Relaxed crystal structures

Sr2HfRuO6 (I4/m), relaxed in r2SCAN:
{"group": "I4/m", "cell": {"a": 5.643, "c": 8.088}, "sites": [["Sr", "4d", 0, 0.5, 0.25], ["Hf", "2a", 0, 0, 0], ["Ru", "2b", 0, 0, 0.5], ["O", "4e", 0, 0, 0.2541], ["O", "8h", 0.2157, 0.2937, 0]]}

Sr2HfRuO6 (P21/c), relaxed in r2SCAN:
{"group": "P2_1/n", "cell": {"a": 5.68, "b": 5.654, "c": 8.021, "beta": 90.33}, "sites": [["Sr", "4e", 0.9968, 0.5183, 0.2516], ["Hf", "2a", 0, 0, 0], ["Ru", "2d", 0, 0, 0.5], ["O", "4e", 0.0508, 0.9964, 0.2543], ["O", "4e", 0.7218, 0.7718, 0.0269], ["O", "4e", 0.769, 0.2805, 0.0248]]}
